Relaxed structures: I4/mcm W2B(211) on Fm-3m GeTe(100)

2 cells of W2B(211) on 4 of GeTe(100), with [11-3] along [011]; the film is strained by +3.8% and +2.5% in the plane and −1.6% along its normal. The learned potential PET-MAD placed the film on the substrate, for up to three pairs of terminations. DFT then relaxed up to 6 Å on each side of the interface, with the rest of the substrate held and the rest of the film rigid, and the same atoms of each slab alone.

The interface (24 B, 32 Ge, 32 Te and 48 W atoms), relaxed in r2SCAN+rVV10:
136
Lattice="-8.4071 0 0 -4.2036 -8.4071 0 0 0 48" pbc="T T F"
Te -8.406 -4.323 6.601
Te -4.203 -4.323 6.601
Te -8.406 -0.12 6.601
Te -4.203 -0.12 6.601
Ge -10.508 -6.139 6.773
Ge -6.304 -6.139 6.773
Ge -6.304 -1.935 6.773
Ge -2.101 -1.935 6.773
Ge -8.411 -8.316 9.435
Ge -4.208 -8.316 9.435
Ge -8.411 -4.112 9.435
Ge -4.208 -4.112 9.435
Te -10.508 -6.406 9.554
Te -6.305 -6.406 9.554
Te -6.305 -2.202 9.554
Te -2.101 -2.202 9.554
Ge -10.509 -6.305 12.577
Ge -6.305 -6.305 12.577
Te -8.407 -4.204 12.577
Te -4.204 -4.204 12.577
Ge -6.305 -2.102 12.577
Ge -2.102 -2.102 12.577
Te -4.204 0 12.577
Te 0 0 12.577
Te -10.509 -6.305 15.55
Te -6.305 -6.305 15.55
Ge -8.407 -4.204 15.55
Ge -4.204 -4.204 15.55
Te -6.305 -2.102 15.55
Te -2.102 -2.102 15.55
Ge -4.204 0 15.55
Ge 0 0 15.55
Ge -10.509 -6.305 18.522
Ge -6.305 -6.305 18.522
Te -8.407 -4.204 18.522
Te -4.204 -4.204 18.522
Ge -6.305 -2.102 18.522
Ge -2.102 -2.102 18.522
Te -4.204 0 18.522
Te 0 0 18.522
Te -10.509 -6.305 21.494
Te -6.305 -6.305 21.494
Ge -8.407 -4.204 21.494
Ge -4.204 -4.204 21.494
Te -6.305 -2.102 21.494
Te -2.102 -2.102 21.494
Ge -4.204 0 21.494
Ge 0 0 21.494
Ge -10.735 -6.228 24.282
Ge -6.575 -6.212 24.268
Te -4.198 -4.196 24.343
Ge -6.536 -2.007 24.286
Ge -2.346 -2.017 24.301
Te -4.206 -8.404 24.386
Te -8.422 -4.192 24.391
Te -8.412 -8.403 24.474
Te -5.846 -5.924 27.269
Te -2.154 -2.776 27.697
Ge -8.06 -4.379 28.064
Te -6.01 -1.614 28.079
Ge -0.533 -0.52 28.055
Te -10.377 -6.453 28.293
Ge -4.623 -3.952 28.298
Ge -7.159 -8.041 28.587
B -5.24 -8.026 29.996
W -2.823 -4.343 30.033
B -7.384 -3.829 30.019
W -5.011 -0.097 30.064
W -5.861 -5.752 30.216
W -7.837 -1.57 30.259
W -8.609 -5.796 30.412
W -2.252 -1.658 30.39
W -5.23 -2.853 30.642
W -11.578 -7.045 30.705
B -7.062 -7.705 30.831
B -9.109 -3.487 30.763
B -9.616 -7.302 32.039
B -3.29 -3.127 31.987
W -5.177 -7.989 32.199
W -7.261 -3.782 32.219
W -10.132 -5.01 32.428
W -3.832 -0.833 32.407
W -4.512 -5.127 32.457
W -6.624 -0.903 32.5
W -7.351 -6.438 32.809
W -9.436 -2.232 32.8
B -5.066 -2.841 32.942
B -11.388 -7.03 32.973
B -5.409 -6.665 34.152
B -7.487 -2.463 34.156
W -9.433 -7.28 34.323
W -3.125 -3.086 34.312
W -5.988 -4.409 34.596
W -8.117 -0.208 34.61
W -8.753 -4.442 34.702
W -2.461 -0.259 34.685
W -3.223 -5.755 34.963
W -5.324 -1.552 34.963
B -7.249 -6.387 35.122
B -9.351 -2.184 35.122
B -9.689 -6.016 36.317
B -3.384 -1.812 36.317
W -5.31 -6.65 36.478
W -7.412 -2.446 36.478
W -10.935 -8.026 36.825
W -8.179 -7.934 36.765
W -4.629 -3.823 36.825
W -1.874 -3.73 36.765
W -7.51 -5.103 37.112
W -1.205 -0.899 37.112
B -3.086 -5.756 37.254
B -5.187 -1.553 37.254
B -5.605 -5.382 38.509
B -7.707 -1.178 38.509
W -9.58 -5.978 38.706
W -3.275 -1.774 38.706
W -4.005 -7.257 38.96
W -6.107 -3.054 38.96
W -6.847 -7.415 39.05
W -8.949 -3.211 39.05
W -3.4 -4.445 39.2
W -5.502 -0.242 39.2
B -7.342 -5.103 39.386
B -1.036 -0.9 39.386
W -5.446 -5.337 40.815
W -7.548 -1.134 40.815
B -10.034 -4.687 40.926
B -3.728 -0.483 40.926
W -8.416 -6.589 40.996
W -2.11 -2.385 40.996
W -11.191 -6.707 41.118
W -4.885 -2.503 41.118
W -5.649 -8.041 41.232
W -7.75 -3.837 41.232
B -3.392 -4.365 41.461
B -5.493 -0.161 41.461

The strained slab of I4/mcm W2B(211) alone (24 B and 48 W atoms), relaxed in r2SCAN+rVV10:
72
Lattice="-8.4071 0 0 -4.2036 -8.4071 0 0 0 25.6" pbc="T T F"
B -5.08 -7.881 7.049
B -7.181 -3.678 7.05
W -2.82 -4.217 7.296
W -4.919 -0.014 7.298
W -5.679 -5.543 7.4
W -7.783 -1.339 7.4
B -6.849 -7.569 7.46
W -8.474 -5.653 7.517
B -8.952 -3.368 7.469
W -2.171 -1.448 7.517
W -11.436 -6.929 7.704
W -5.13 -2.726 7.705
B -9.518 -7.177 9.118
B -3.211 -2.975 9.117
W -5.116 -7.813 9.315
W -7.219 -3.611 9.314
W -10.067 -4.865 9.477
W -3.761 -0.663 9.478
W -4.483 -4.99 9.584
W -6.584 -0.785 9.582
W -7.306 -6.289 9.828
W -9.406 -2.085 9.827
B -11.339 -6.888 10.023
B -5.036 -2.684 10.024
B -5.375 -6.523 11.248
B -7.476 -2.319 11.247
W -9.374 -7.142 11.412
W -3.069 -2.939 11.412
W -5.951 -4.27 11.687
W -8.052 -0.066 11.687
W -8.706 -4.316 11.787
W -2.4 -0.113 11.787
W -3.182 -5.619 12.044
W -5.284 -1.415 12.044
B -7.209 -6.251 12.204
B -9.31 -2.047 12.204
B -9.649 -5.88 13.399
B -3.344 -1.676 13.399
W -5.269 -6.514 13.559
W -7.371 -2.31 13.559
W -8.139 -7.797 13.847
W -1.833 -3.594 13.847
W -10.894 -7.89 13.907
W -4.589 -3.687 13.907
W -7.47 -4.966 14.193
W -1.165 -0.763 14.193
B -3.045 -5.62 14.336
B -5.147 -1.416 14.336
B -5.565 -5.245 15.591
B -7.667 -1.042 15.591
W -9.54 -5.841 15.788
W -3.235 -1.638 15.788
W -3.965 -7.121 16.042
W -6.067 -2.917 16.042
W -6.807 -7.278 16.132
W -8.909 -3.075 16.132
W -3.36 -4.309 16.282
W -5.462 -0.105 16.282
B -7.301 -4.967 16.468
B -0.996 -0.763 16.468
W -5.406 -5.201 17.897
W -7.508 -0.997 17.897
B -9.993 -4.55 18.008
B -3.688 -0.347 18.008
W -8.375 -6.452 18.078
W -2.07 -2.249 18.078
W -11.15 -6.57 18.2
W -4.845 -2.367 18.2
W -5.608 -7.904 18.314
W -7.71 -3.701 18.314
B -3.351 -4.229 18.543
B -5.453 -0.025 18.543
